Relaxed point defects in CeTm2Co (Pnma)

Each is one defect in a periodic cell, named by the atoms that it adds and removes. Nearby atoms may have rearranged, and its site needn't be the most stable one. Unless it was free, the lattice is the bulk crystal's, which may come from another functional.

One Ce vacancy (Ce15Co16Tm32, net moment 15.7 μB), relaxed in r2SCAN:
63
Lattice="0 0 12.5035 -6.7007 9.479 6.2517 0 -18.958 -25.007" pbc="T T T"
Co -1.002 -16.588 -21.663
Tm -2.291 -14.843 -19.842
Tm -1.105 -13.609 -16.691
Co -0.996 -16.588 -15.525
Ce -3.842 -11.83 -14.804
Tm -5.599 -8.858 -14.53
Tm -2.28 -8.808 -13.657
Tm -2.294 -14.849 -13.611
Ce -0.509 -11.826 -13.36
Co -4.329 -7.109 -12.638
Co -2.413 -11.841 -12.369
Ce -6.246 -7.109 -11.668
Tm -4.452 -10.084 -11.406
Tm -1.084 -13.615 -10.489
Tm -1.103 -10.127 -10.472
Ce -2.878 -7.109 -10.22
Co -0.97 -7.109 -9.263
Ce -3.852 -11.81 -8.533
Tm -5.662 -8.789 -8.206
Tm -5.662 -5.43 -8.206
Tm -2.277 -8.845 -7.331
Tm -2.277 -5.374 -7.331
Ce -0.492 -11.863 -7.083
Co -2.404 -11.844 -6.114
Co -4.101 -7.109 -6.035
Tm -4.483 -10.085 -5.186
Tm -4.483 -4.134 -5.186
Tm -1.093 -10.12 -4.216
Ce -2.962 -7.109 -4.199
Tm -1.093 -4.098 -4.216
Co -5.773 -2.472 -3.27
Co -0.954 -7.109 -3.103
Ce -3.842 -2.389 -2.3
Tm -5.599 -5.361 -2.026
Tm -5.642 0.628 -2.029
Tm -2.28 -5.411 -1.154
Tm -2.294 0.63 -1.108
Ce -0.509 -2.393 -0.856
Co -4.306 2.37 -0.145
Co -2.413 -2.378 0.135
Ce -6.193 2.37 0.874
Tm -4.452 -4.135 1.097
Tm -4.424 -0.639 1.091
Tm -1.103 -4.091 2.031
Tm -1.084 -0.603 2.015
Ce -2.788 2.37 2.275
Co -5.757 -2.42 3.002
Ce -3.852 -2.409 3.97
Tm -5.626 0.642 4.196
Tm -5.626 4.098 4.196
Tm -2.291 0.625 5.165
Ce -0.492 -2.355 5.42
Co -4.33 2.37 6.125
Co -2.404 -2.374 6.39
Ce -6.241 2.37 7.087
Tm -4.466 -0.658 7.337
Tm -4.466 5.398 7.337
Tm -1.105 -0.609 8.316
Ce -2.937 2.37 8.552
Co -5.773 7.211 9.234
Tm -5.642 4.111 10.475
Tm -4.424 5.379 13.595
Co -5.757 7.16 15.505

One Tm vacancy (Ce16Co16Tm31, net moment 16.2 μB), relaxed in r2SCAN:
63
Lattice="0 0 12.5035 -6.7007 9.479 6.2517 0 -18.958 -25.007" pbc="T T T"
Co -1.032 -16.484 -21.841
Tm -2.264 -14.86 -19.893
Tm -1.077 -13.607 -16.738
Co -0.914 -16.594 -15.524
Ce -3.946 -11.762 -14.823
Tm -2.272 -14.849 -13.647
Tm -2.282 -8.839 -13.639
Ce -0.518 -11.849 -13.392
Co -4.241 -7.005 -12.544
Co -2.434 -11.762 -12.424
Ce -6.22 -7.237 -11.845
Tm -4.448 -10.118 -11.407
Tm -1.084 -13.619 -10.489
Tm -1.07 -10.124 -10.503
Ce -2.852 -7.133 -10.202
Co -0.938 -7.137 -9.258
Ce -3.802 -11.862 -8.571
Tm -5.578 -8.859 -8.31
Tm -5.601 -5.369 -8.318
Tm -2.231 -8.872 -7.348
Tm -2.254 -5.385 -7.341
Ce -0.444 -11.895 -7.129
Co -4.304 -7.152 -6.379
Co -2.365 -11.847 -6.172
Ce -6.232 -7.106 -5.467
Tm -4.386 -10.155 -5.222
Tm -4.435 -4.142 -5.175
Tm -1.065 -10.135 -4.251
Tm -1.076 -4.144 -4.232
Ce -2.855 -7.138 -3.977
Co -5.736 -2.402 -3.277
Co -0.946 -7.114 -3.005
Ce -3.826 -2.408 -2.297
Tm -5.578 -5.522 -2.105
Tm -5.576 0.61 -2.07
Tm -2.224 -5.366 -1.103
Tm -2.23 0.615 -1.08
Ce -0.438 -2.359 -0.775
Co -4.287 2.343 -0.154
Co -2.356 -2.333 0.157
Ce -6.208 2.354 0.805
Tm -4.446 -4.17 1.039
Tm -4.418 -0.672 1.059
Tm -1.113 -4.138 2.033
Tm -1.005 -0.612 2.12
Ce -2.935 2.352 2.265
Co -5.727 -2.425 2.977
Ce -3.797 -2.374 3.928
Tm -5.606 0.607 4.195
Tm -5.602 4.094 4.181
Tm -2.236 0.654 5.154
Ce -0.476 -2.358 5.422
Co -4.292 2.32 6.096
Co -2.403 -2.435 6.383
Ce -6.205 2.35 7.061
Tm -4.425 -0.657 7.308
Tm -4.389 5.317 7.312
Tm -1.093 -0.681 8.33
Ce -2.795 2.324 8.493
Co -5.754 6.865 9.137
Tm -5.603 4.097 10.431
Tm -4.444 5.388 13.549
Co -5.73 7.113 15.503

One Co vacancy (Ce16Co15Tm32, net moment 20.3 μB), relaxed in r2SCAN:
63
Lattice="0 0 12.5035 -6.7007 9.479 6.2517 0 -18.958 -25.007" pbc="T T T"
Co -0.942 -16.588 -21.761
Tm -2.244 -14.858 -19.844
Tm -1.079 -13.585 -16.714
Co -0.95 -16.588 -15.496
Ce -3.822 -11.829 -14.798
Tm -5.627 -8.877 -14.619
Tm -2.25 -14.853 -13.605
Tm -2.276 -8.864 -13.58
Ce -0.459 -11.858 -13.345
Co -2.381 -11.881 -12.384
Ce -6.121 -7.109 -11.722
Tm -4.442 -10.242 -11.406
Tm -1.094 -13.585 -10.474
Tm -1.097 -10.107 -10.475
Ce -2.872 -7.109 -10.247
Co -0.928 -7.109 -9.261
Ce -3.814 -11.874 -8.531
Tm -5.578 -8.834 -8.34
Tm -5.578 -5.384 -8.34
Tm -2.239 -8.839 -7.349
Tm -2.239 -5.38 -7.349
Ce -0.46 -11.848 -7.088
Co -4.29 -7.109 -6.41
Co -2.378 -11.865 -6.129
Ce -6.201 -7.109 -5.424
Tm -4.431 -10.11 -5.194
Tm -4.431 -4.108 -5.194
Tm -1.085 -10.11 -4.205
Tm -1.085 -4.108 -4.205
Ce -2.851 -7.109 -3.983
Co -5.737 -2.401 -3.264
Co -0.979 -7.109 -2.948
Ce -3.822 -2.389 -2.294
Tm -5.627 -5.341 -2.115
Tm -5.601 0.634 -2.058
Tm -2.276 -5.354 -1.076
Tm -2.25 0.635 -1.101
Ce -0.459 -2.361 -0.842
Co -4.302 2.37 -0.137
Co -2.381 -2.337 0.119
Ce -6.223 2.37 0.828
Tm -4.442 -3.977 1.098
Tm -4.434 -0.587 1.081
Tm -1.097 -4.111 2.029
Tm -1.094 -0.633 2.03
Ce -2.869 2.37 2.284
Co -5.737 -2.329 2.998
Ce -3.814 -2.344 3.973
Tm -5.613 0.631 4.212
Tm -5.613 4.109 4.212
Tm -2.244 0.639 5.163
Ce -0.46 -2.371 5.416
Co -4.305 2.37 6.124
Co -2.378 -2.353 6.374
Ce -6.244 2.37 7.065
Tm -4.428 -0.635 7.334
Tm -4.428 5.374 7.334
Tm -1.079 -0.633 8.293
Ce -2.837 2.37 8.517
Co -5.737 7.14 9.24
Tm -5.601 4.106 10.446
Tm -4.434 5.327 13.585
Co -5.737 7.069 15.501
